Relaxed surfaces of Mn2PdGa8 (P4/mmm)

Miller indices refer to the conventional cell with roughly a = 5.7 Å, c = 5.7 Å. A slab's termination, or an adsorbate's site, needn't be the most stable one. Unless it was free, the lattice is the bulk crystal's, which may come from another functional.

A (101) slab (24 Ga, 6 Mn and 3 Pd atoms, net moment 0.3 μB), relaxed in r2SCAN with the first 11 atoms held:
33
Lattice="5.7846 0 0 0 8.0298 0 0 0 24.3939" pbc="T T F"
Ga 1.503 3.705 11.152
Ga 4.281 3.705 11.152
Pd 0 5.794 11.154
Ga 1.503 7.883 11.157
Ga 4.281 7.883 11.157
Ga 1.503 1.704 13.079
Ga 4.281 1.704 13.079
Mn 2.892 3.71 13.16
Ga 1.503 5.717 13.242
Ga 4.281 5.717 13.242
Mn 0 7.725 13.16
Pd 0 2.04 7.082
Ga 1.415 0.004 7.17
Ga 4.37 0.004 7.17
Ga 1.652 3.914 7.192
Ga 4.132 3.914 7.192
Ga 1.466 5.917 8.972
Ga 4.318 5.917 8.972
Mn 0 3.898 9.113
Mn 2.892 7.889 9.145
Ga 1.49 1.872 9.253
Ga 4.295 1.872 9.253
Pd 0 1.634 15.117
Ga 1.556 3.698 15.223
Ga 4.228 3.698 15.223
Ga 1.458 7.528 15.226
Ga 4.326 7.528 15.226
Mn 0 3.496 17.182
Mn 2.892 7.503 17.249
Ga 1.424 5.532 17.251
Ga 4.36 5.532 17.251
Ga 1.453 1.505 17.4
Ga 4.331 1.505 17.4

A (201) slab (32 Ga, 8 Mn and 4 Pd atoms, net moment 1.9 μB), relaxed in r2SCAN with the first 16 atoms held:
44
Lattice="5.7846 0 0 0 12.5509 0 0 0 25.2127" pbc="T T F"
Ga 1.503 9.096 10.937
Ga 4.281 9.096 10.937
Ga 1.503 2.767 11.038
Ga 4.281 2.767 11.038
Mn 0 7.219 11.656
Ga 1.503 11.67 12.274
Ga 4.281 11.67 12.274
Ga 1.503 5.342 12.375
Ga 4.281 5.342 12.375
Mn 2.892 3.415 12.939
Pd 0 9.69 12.939
Ga 1.503 1.487 13.503
Ga 4.281 1.487 13.503
Ga 1.503 7.71 13.605
Ga 4.281 7.71 13.605
Mn 0 12.161 14.223
Ga 1.65 1.617 7.196
Ga 4.134 1.617 7.196
Pd 0 12.366 7.734
Ga 1.669 3.984 8.429
Ga 4.115 3.984 8.429
Ga 1.364 10.467 8.558
Ga 4.421 10.467 8.558
Mn 0 2.215 9.053
Ga 1.506 0.392 9.818
Ga 4.278 0.392 9.818
Ga 1.673 6.671 9.882
Ga 4.111 6.671 9.882
Pd 0 4.839 10.084
Mn 2.892 11.011 10.379
Ga 1.401 4.251 14.789
Ga 4.384 4.251 14.789
Ga 1.446 10.274 15.058
Ga 4.338 10.274 15.058
Mn 2.892 8.385 15.501
Mn 2.892 2.303 15.617
Pd 0 2.051 15.86
Ga 1.639 0.114 16.021
Ga 4.146 0.114 16.021
Ga 1.441 6.643 16.349
Ga 4.343 6.643 16.349
Mn 0 4.787 16.714
Ga 1.632 3.367 17.626
Ga 4.153 3.367 17.626

A (101) slab (48 Ga, 12 Mn and 6 Pd atoms, net moment 0.4 μB), relaxed in r2SCAN:
66
Lattice="9.8964 0 0 3.1341 9.387 0 0 0 26.3207" pbc="T T F"
Ga 10.139 5.906 6.699
Pd 7.754 5.772 7.415
Ga 1.72 4.05 7.631
Ga 6.331 3.982 8.246
Ga 11.981 6.675 8.713
Ga 10.144 9.057 8.721
Ga 12.754 9.182 8.748
Ga 2.417 0.07 8.838
Ga 5.415 1.663 8.847
Ga 3.927 4.766 8.922
Ga 9.014 4.308 9.048
Mn 8.008 1.972 9.126
Ga 10.531 2.186 9.149
Mn 3.085 2.38 9.117
Mn 9.524 6.758 9.148
Mn 4.559 7.185 9.125
Ga 7.043 7.289 9.19
Pd 4.803 3.412 10.946
Pd 11.283 8.035 10.956
Ga 3.804 0.972 11.125
Ga 7.336 3.317 11.146
Ga 5.468 5.918 11.119
Ga 8.666 8.081 11.142
Ga 2.139 3.333 11.203
Ga 10.394 5.569 11.157
Ga 3.923 8.147 11.305
Ga 8.82 1.119 11.353
Mn 6.296 4.552 13.043
Ga 5.497 2.156 13.137
Ga 3.776 4.51 13.11
Ga 8.781 4.547 13.141
Ga 7.054 6.913 13.121
Mn 7.826 9.234 13.125
Ga 10.421 2.182 13.183
Mn 11.226 4.49 13.196
Ga 11.998 6.812 13.2
Ga 5.379 9.214 13.211
Ga 10.27 9.178 13.18
Mn 12.755 9.173 13.277
Ga 7.098 3.219 14.968
Ga 5.232 5.577 15.016
Ga 3.882 1.005 15.118
Ga 8.581 1.021 15.175
Ga 2.217 3.366 15.195
Ga 10.386 5.643 15.179
Ga 3.687 7.807 15.202
Ga 8.657 8.155 15.164
Pd 1.218 0.926 15.375
Pd 7.768 5.69 15.364
Ga 12.008 6.435 17.13
Mn 2.936 1.957 17.204
Ga 5.387 2.151 17.171
Mn 7.909 2.365 17.194
Mn 4.596 6.54 17.196
Mn 9.528 6.967 17.173
Ga 6.904 0.03 17.272
Ga 5.228 8.959 17.398
Ga 10.503 2.674 17.474
Ga 3.604 4.267 17.483
Ga 6.298 4.542 17.572
Ga 8.907 4.667 17.6
Ga 7.071 7.049 17.607
Ga 9.587 0.356 18.075
Ga 4.301 0.287 18.69
Pd 11.298 7.953 18.905
Ga 8.913 7.819 19.621
